Relaxed structures: Cs2TaBr2I4

In Cs2TaBr2I4, one Cs atom in 8 was replaced by K, Rb or Ba. All runs used one cell of 36 atoms, in which the atoms and the lattice relaxed.

Cs2TaBr2I4 (C2/m), relaxed in r2SCAN:
{"group": "C2/m", "cell": {"a": 11.027, "b": 11.671, "c": 8.028, "beta": 133.37}, "sites": [["Br", "4i", 0.2282, 0.5, 0.4965], ["Cs", "4g", 0, 0.2515, 0], ["I", "4h", 0, 0.2587, 0.5], ["I", "4i", 0.2434, 0.5, 0.9825], ["Ta", "2d", 0, 0.5, 0.5]]}

Cs2TaBr2I4 (C2/m), relaxed in r2SCAN+D3(BJ):
{"group": "C2/m", "cell": {"a": 10.881, "b": 11.49, "c": 7.911, "beta": 133.44}, "sites": [["Br", "4i", 0.2348, 0, 0.5034], ["Cs", "4g", 0, 0.2515, 0], ["I", "4h", 0, 0.2443, 0.5], ["I", "4i", 0.2422, 0, 0.9886], ["Ta", "2c", 0, 0, 0.5]]}

Cs2TaBr2I4 (C2/m), relaxed in HSE06:
{"group": "C2/m", "cell": {"a": 11.116, "b": 11.83, "c": 8.114, "beta": 133.2}, "sites": [["Br", "4i", 0.2254, 0.5, 0.4972], ["Cs", "4g", 0, 0.2511, 0], ["I", "4h", 0, 0.2625, 0.5], ["I", "4i", 0.239, 0.5, 0.9749], ["Ta", "2d", 0, 0.5, 0.5]]}

K substituting for Cs in Cs2TaBr2I4 (C2/m), 1 in 8, relaxed in r2SCAN:
36
Lattice="0.0079 0 11.6899 0 -11.6915 0 10.8877 5.8457 5.837" pbc="T T T"
Cs 0 -8.741 0
Br 0.227 -5.788 2.832
I 2.696 -8.651 2.91
Ta 2.762 -5.833 2.907
I 2.829 -3.018 2.883
Br 5.285 -5.902 3.008
I 2.663 -5.835 5.725
I 8.158 -0.011 5.722
Cs 5.446 -8.751 5.841
Cs 5.446 -2.953 5.841
Cs 0.004 -2.895 5.845
I 8.229 -5.835 5.957
I 2.734 -0.011 5.96
Br 5.607 -5.902 8.674
Br 5.289 0.055 8.742
I 2.7 -8.886 8.776
Ta 8.129 -5.833 8.775
Br 10.665 -5.788 8.85
I 8.062 -3.018 8.799
I 2.834 -2.828 8.804
Br 0.229 -0.059 8.794
Ta 2.765 -0.013 8.779
I 8.196 3.041 8.772
I 8.026 -5.806 11.588
I 2.798 -0.037 11.594
Cs 0.047 -2.949 11.685
K 5.45 -2.883 11.686
Cs 10.853 -2.949 11.687
Cs 5.45 2.895 11.686
I 2.873 -5.806 11.784
I 8.102 -0.037 11.778
I 8.065 -2.828 14.568
Br 10.671 -0.059 14.578
Ta 8.134 -0.013 14.593
Br 5.61 0.055 14.63
I 8.199 2.805 14.596

K substituting for Cs in Cs2TaBr2I4 (C2/m), 1 in 8, relaxed in PBEsol:
36
Lattice="0.0071 0 11.3231 0 -11.3249 0 10.7809 5.6625 5.6531" pbc="T T T"
Cs 0 -8.466 0
I 2.676 -8.439 2.822
Ta 2.729 -5.658 2.823
Br 0.194 -5.622 2.759
I 2.781 -2.876 2.8
Br 5.252 -5.71 2.905
I 2.644 -5.656 5.604
I 8.072 -0.007 5.6
Cs 5.392 -8.473 5.657
I 8.14 -5.656 5.711
Cs 5.392 -2.86 5.657
Cs 0.004 -2.804 5.662
I 2.712 -0.007 5.715
Br 5.532 -5.71 8.41
I 2.68 -8.55 8.497
Ta 8.056 -5.658 8.491
I 8.003 -2.876 8.515
I 2.784 -2.787 8.52
Br 0.195 -0.042 8.503
Ta 2.73 -0.006 8.496
Br 5.255 0.042 8.477
I 8.109 2.886 8.493
Br 10.59 -5.622 8.556
I 7.968 -5.632 11.271
Cs 0.042 -2.859 11.319
Cs 10.75 -2.859 11.319
K 5.396 -2.782 11.319
I 2.748 -0.027 11.278
Cs 5.396 2.804 11.319
I 2.824 -5.632 11.366
I 8.044 -0.027 11.36
I 8.008 -2.787 14.117
Ta 8.062 -0.006 14.142
Br 10.597 -0.042 14.135
I 8.111 2.775 14.141
Br 5.536 0.042 14.161

K substituting for Cs in Cs2TaBr2I4 (C2/m), 1 in 8, relaxed in r2SCAN+D3(BJ):
36
Lattice="0.0107 0 11.5102 0 -11.5119 0 10.7435 5.7559 5.75" pbc="T T T"
Cs 0 -8.606 0
Br 0.187 -5.711 2.8
I 2.783 -2.94 2.84
I 2.666 -8.555 2.866
Ta 2.723 -5.746 2.866
Br 5.246 -5.807 2.959
I 2.631 -5.749 5.675
I 8.042 -0.01 5.673
Cs 5.374 -8.612 5.753
I 8.117 -5.749 5.83
Cs 0.006 -2.85 5.755
Cs 5.374 -2.908 5.753
I 2.707 -0.01 5.832
Br 5.503 -5.807 8.546
I 2.672 -8.713 8.639
Ta 8.026 -5.746 8.639
Br 0.189 -0.046 8.646
Ta 2.726 -0.01 8.642
Br 5.251 0.047 8.617
I 8.083 2.956 8.639
Br 10.562 -5.711 8.705
I 7.966 -2.94 8.665
I 2.788 -2.817 8.67
I 7.927 -5.716 11.444
I 2.748 -0.034 11.449
Cs 0.043 -2.906 11.506
Cs 10.716 -2.906 11.509
K 5.38 -2.829 11.508
Cs 5.38 2.849 11.508
I 2.833 -5.716 11.572
I 8.011 -0.034 11.566
I 7.972 -2.817 14.345
Br 5.509 0.047 14.399
Ta 8.034 -0.01 14.374
Br 10.571 -0.046 14.369
I 8.088 2.799 14.376

K substituting for Cs in Cs2TaBr2I4 (C2/m), 1 in 8, relaxed in HSE06:
36
Lattice="0.0034 0 11.8386 0 -11.8397 0 10.9892 5.9199 5.9069" pbc="T T T"
Cs 0 -8.854 -0.001
Br 0.27 -5.839 2.845
I 2.713 -8.706 2.938
Ta 2.792 -5.893 2.93
I 2.869 -3.09 2.912
Br 5.302 -5.976 3.043
I 2.68 -5.901 5.742
I 8.243 -0.018 5.737
Cs 5.495 -8.86 5.913
Cs 5.495 -2.987 5.913
Cs 0.002 -2.935 5.92
I 8.311 -5.901 6.084
I 2.747 -0.018 6.089
Br 5.689 -5.976 8.783
Br 5.305 0.056 8.85
I 2.715 -9.053 8.893
Ta 8.199 -5.893 8.896
I 8.122 -3.09 8.915
I 2.873 -2.83 8.922
Br 0.27 -0.083 8.928
Ta 2.794 -0.026 8.902
I 8.278 3.134 8.889
Br 10.721 -5.839 8.981
I 8.087 -5.873 11.699
I 2.838 -0.044 11.707
Cs 0.045 -2.984 11.832
Cs 10.949 -2.984 11.833
K 5.497 -2.936 11.832
Cs 5.497 2.934 11.832
I 2.907 -5.873 11.966
I 8.157 -0.044 11.958
I 8.121 -2.83 14.743
Br 10.724 -0.083 14.737
Ta 8.2 -0.026 14.762
Br 5.689 0.056 14.815
I 8.279 2.787 14.771

Rb substituting for Cs in Cs2TaBr2I4 (C2/m), 1 in 8, relaxed in r2SCAN:
36
Lattice="0.0073 0 11.6785 0 -11.6789 0 10.9473 5.8395 5.8307" pbc="T T T"
Cs 0 -8.737 0
I 2.724 -8.649 2.911
Br 0.223 -5.807 2.861
Ta 2.759 -5.83 2.909
I 2.795 -3.015 2.896
Br 5.289 -5.868 2.97
I 2.697 -5.833 5.726
I 8.196 -0.007 5.722
Cs 5.475 -8.739 5.835
Cs 0.004 -2.897 5.84
Cs 5.475 -2.942 5.835
I 8.254 -5.833 5.944
I 2.755 -0.007 5.948
Br 5.662 -5.868 8.7
I 2.728 -8.87 8.763
Ta 8.192 -5.83 8.761
Br 10.728 -5.807 8.809
I 8.156 -3.015 8.774
I 2.798 -2.825 8.779
Br 0.225 -0.033 8.765
Ta 2.762 -0.009 8.766
Br 5.292 0.025 8.757
I 8.227 3.03 8.759
I 8.127 -5.816 11.576
I 2.769 -0.021 11.582
Cs 0.025 -2.942 11.677
Rb 5.479 -2.888 11.674
Cs 10.933 -2.942 11.672
Cs 5.479 2.898 11.674
I 2.832 -5.816 11.773
I 8.189 -0.021 11.767
I 8.16 -2.825 14.569
Br 5.666 0.025 14.592
Ta 8.197 -0.009 14.582
Br 10.733 -0.033 14.583
I 8.23 2.809 14.585

Rb substituting for Cs in Cs2TaBr2I4 (C2/m), 1 in 8, relaxed in PBEsol:
36
Lattice="0.0075 0 11.3167 0 -11.3176 0 10.8385 5.6588 5.6503" pbc="T T T"
Cs 0 -8.462 0
I 2.7 -8.436 2.823
Ta 2.728 -5.655 2.824
Br 0.193 -5.636 2.778
I 2.756 -2.874 2.812
Br 5.257 -5.682 2.878
I 2.67 -5.655 5.604
I 8.108 -0.004 5.6
Cs 5.421 -8.466 5.654
I 8.172 -5.655 5.704
Cs 5.421 -2.855 5.654
Cs 0.004 -2.804 5.658
I 2.734 -0.004 5.709
Br 5.585 -5.682 8.431
I 2.705 -8.541 8.489
Ta 8.114 -5.655 8.485
Br 10.649 -5.636 8.531
I 8.086 -2.874 8.497
I 2.759 -2.785 8.502
Br 0.195 -0.023 8.482
Ta 2.73 -0.004 8.49
Br 5.26 0.02 8.492
I 8.142 2.881 8.485
I 8.054 -5.641 11.265
Cs 0.024 -2.855 11.315
Cs 10.825 -2.855 11.311
Rb 5.425 -2.792 11.313
I 2.726 -0.015 11.271
Cs 5.425 2.804 11.313
I 2.796 -5.641 11.36
I 8.123 -0.015 11.354
I 8.091 -2.785 14.123
Br 5.589 0.02 14.133
Ta 8.119 -0.004 14.135
Br 10.655 -0.023 14.143
I 8.145 2.777 14.136

Rb substituting for Cs in Cs2TaBr2I4 (C2/m), 1 in 8, relaxed in r2SCAN+D3(BJ):
36
Lattice="0.0108 0 11.4949 0 -11.4964 0 10.8066 5.7482 5.7424" pbc="T T T"
Cs 0 -8.601 0
Br 0.186 -5.722 2.822
I 2.692 -8.55 2.867
Br 5.253 -5.774 2.923
Ta 2.723 -5.741 2.866
I 2.756 -2.935 2.851
Cs 5.406 -8.603 5.745
I 2.665 -5.743 5.674
Cs 0.005 -2.852 5.747
Cs 5.406 -2.897 5.745
I 8.086 -0.006 5.671
I 8.147 -5.743 5.816
I 2.726 -0.006 5.819
I 2.698 -8.695 8.626
Br 5.559 -5.774 8.567
Ta 8.089 -5.741 8.624
I 8.056 -2.935 8.639
I 2.76 -2.814 8.642
Br 0.19 -0.026 8.622
Ta 2.727 -0.007 8.627
Br 5.258 0.022 8.623
I 8.12 2.947 8.623
Br 10.626 -5.722 8.668
I 8.026 -5.725 11.43
I 2.731 -0.021 11.434
Cs 0.027 -2.897 11.493
Cs 10.796 -2.897 11.491
Rb 5.411 -2.842 11.492
Cs 5.411 2.852 11.492
I 2.797 -5.725 11.555
I 8.092 -0.021 11.551
I 8.062 -2.814 14.343
Br 5.565 0.022 14.362
Ta 8.096 -0.007 14.357
Br 10.633 -0.026 14.363
I 8.124 2.801 14.359

Ba substituting for Cs in Cs2TaBr2I4 (C2/m), 1 in 8, relaxed in r2SCAN (doubtful: the result may have an error that comes from the set-up or the analysis):
36
Lattice="0.0106 0 11.7211 0 -11.8182 0 10.6736 5.9091 5.8554" pbc="T T T"
Br 0.233 -5.792 2.61
I 2.881 -3.042 2.824
I 2.649 -8.699 2.886
Ta 2.758 -5.878 2.88
Br 5.261 -5.983 3.179
I 2.426 -5.873 5.69
I 7.73 -0.051 5.662
Cs 0.034 -2.771 5.839
Cs 0.021 -9.041 5.909
Cs 5.339 -8.696 5.858
Cs 5.339 -3.193 5.858
Cs 10.645 -2.771 5.877
I 8.253 -5.873 6.026
I 2.949 -0.051 6.054
Br 5.418 -5.983 8.537
Br 0.196 -0.155 8.699
I 2.672 -9.053 8.838
Ta 7.921 -5.878 8.836
I 8.03 3.12 8.83
I 7.798 -3.042 8.892
I 2.878 -2.884 8.935
Ta 2.715 -0.047 8.857
Br 10.446 -5.792 9.106
Br 5.265 -0.018 9.113
I 7.578 -5.778 11.636
Ba 5.345 -2.491 11.718
I 2.534 -0.071 11.69
I 8.156 -0.071 11.747
Cs 5.345 2.831 11.718
I 3.112 -5.778 11.801
Br 5.425 -0.018 14.324
I 7.811 -2.884 14.502
Ta 7.974 -0.047 14.58
I 8.018 2.765 14.599
Br 10.493 -0.155 14.738
Cs 10.669 2.777 17.528

Ba substituting for Cs in Cs2TaBr2I4 (C2/m), 1 in 8, relaxed in PBEsol (doubtful: the result may have an error that comes from the set-up or the analysis):
36
Lattice="0.0089 0 11.3322 0 -11.4445 0 10.5809 5.7223 5.6596" pbc="T T T"
Br 0.201 -5.634 2.545
I 2.836 -2.908 2.74
I 2.631 -8.489 2.797
Ta 2.729 -5.708 2.794
Br 5.236 -5.796 3.063
I 7.666 -0.045 5.529
I 2.422 -5.691 5.566
Cs 0.036 -2.677 5.648
Cs 0.019 -8.764 5.714
Cs 5.293 -8.421 5.663
Cs 5.293 -3.082 5.663
Cs 10.549 -2.677 5.678
I 8.163 -5.691 5.76
I 2.919 -0.045 5.797
Br 5.349 -5.796 8.262
Br 0.158 -0.128 8.393
I 2.652 -8.707 8.545
Ta 7.856 -5.708 8.531
I 7.954 2.956 8.528
I 7.749 -2.908 8.586
I 2.833 -2.832 8.634
Ta 2.679 -0.038 8.566
Br 10.384 -5.634 8.78
Br 5.232 -0.026 8.825
I 7.525 -5.603 11.293
Ba 5.297 -2.369 11.329
I 8.103 -0.056 11.306
Cs 5.297 2.743 11.329
I 3.069 -5.603 11.365
I 2.491 -0.056 11.351
Br 5.362 -0.026 13.833
I 7.761 -2.832 14.024
Ta 7.915 -0.038 14.092
I 7.942 2.738 14.112
Br 10.436 -0.128 14.265
Cs 10.575 2.68 16.943

Ba substituting for Cs in Cs2TaBr2I4 (C2/m), 1 in 8, relaxed in r2SCAN+D3(BJ) (doubtful: the result may have an error that comes from the set-up or the analysis):
36
Lattice="0.0229 0 11.542 0 -11.6345 0 10.5386 5.8172 5.7772" pbc="T T T"
Br 0.179 -5.735 2.601
I 2.806 -2.972 2.8
I 2.621 -8.613 2.855
Ta 2.704 -5.803 2.858
Br 5.213 -5.882 3.13
I 7.634 -0.038 5.639
I 2.397 -5.794 5.657
Cs 0.031 -8.909 5.805
Cs 5.275 -8.56 5.774
Cs 5.275 -3.132 5.774
Cs 0.036 -2.726 5.757
Cs 10.514 -2.726 5.791
I 8.154 -5.794 5.892
I 2.917 -0.038 5.909
Br 5.337 -5.882 8.418
Br 0.152 -0.113 8.536
I 2.65 -8.861 8.694
Ta 7.846 -5.803 8.69
I 7.744 -2.972 8.749
Ta 2.671 -0.028 8.702
I 7.929 3.021 8.694
I 2.812 -2.858 8.777
Br 10.371 -5.735 8.947
Br 5.221 -0.022 8.961
I 7.512 -5.697 11.488
Ba 5.286 -2.483 11.545
I 2.485 -0.059 11.525
Cs 5.286 2.779 11.545
I 3.061 -5.697 11.602
I 8.088 -0.059 11.565
Br 5.351 -0.022 14.129
I 7.76 -2.858 14.313
Ta 7.902 -0.028 14.388
I 7.922 2.774 14.396
Br 10.421 -0.113 14.554
Cs 10.542 2.726 17.285

Ba substituting for Cs in Cs2TaBr2I4 (C2/m), 1 in 8, relaxed in HSE06 (doubtful: the result may have an error that comes from the set-up or the analysis):
36
Lattice="-0.0102 0 11.8976 0 -11.9821 0 10.7462 5.991 5.9245" pbc="T T T"
Br 0.288 -5.813 2.599
I 2.961 -3.107 2.831
I 2.648 -8.744 2.904
Ta 2.801 -5.928 2.881
Br 5.284 -6.08 3.216
I 2.44 -5.925 5.687
I 7.801 -0.079 5.652
Cs 5.371 -8.842 5.937
Cs 5.371 -3.23 5.937
Cs 0.023 -2.814 5.921
Cs 0.012 -9.126 6.003
Cs 10.718 -2.814 5.952
I 8.301 -5.925 6.187
I 2.94 -0.079 6.221
Br 5.457 -6.08 8.657
Br 0.242 -0.244 8.905
I 2.655 -9.257 8.982
Ta 7.94 -5.928 8.993
I 7.78 -3.107 9.043
Ta 2.747 -0.085 9.024
I 8.093 3.238 8.97
I 2.959 -2.91 9.113
Br 5.281 -0.006 9.245
Br 10.453 -5.813 9.274
I 7.589 -5.841 11.774
Ba 5.365 -2.501 11.886
I 2.598 -0.095 11.853
I 8.133 -0.095 11.918
Cs 5.365 2.896 11.886
I 3.142 -5.841 11.997
Br 5.45 -0.006 14.526
I 7.772 -2.91 14.658
Ta 7.984 -0.085 14.747
I 8.076 2.725 14.789
Br 10.489 -0.244 14.866
Cs 10.719 2.856 17.768
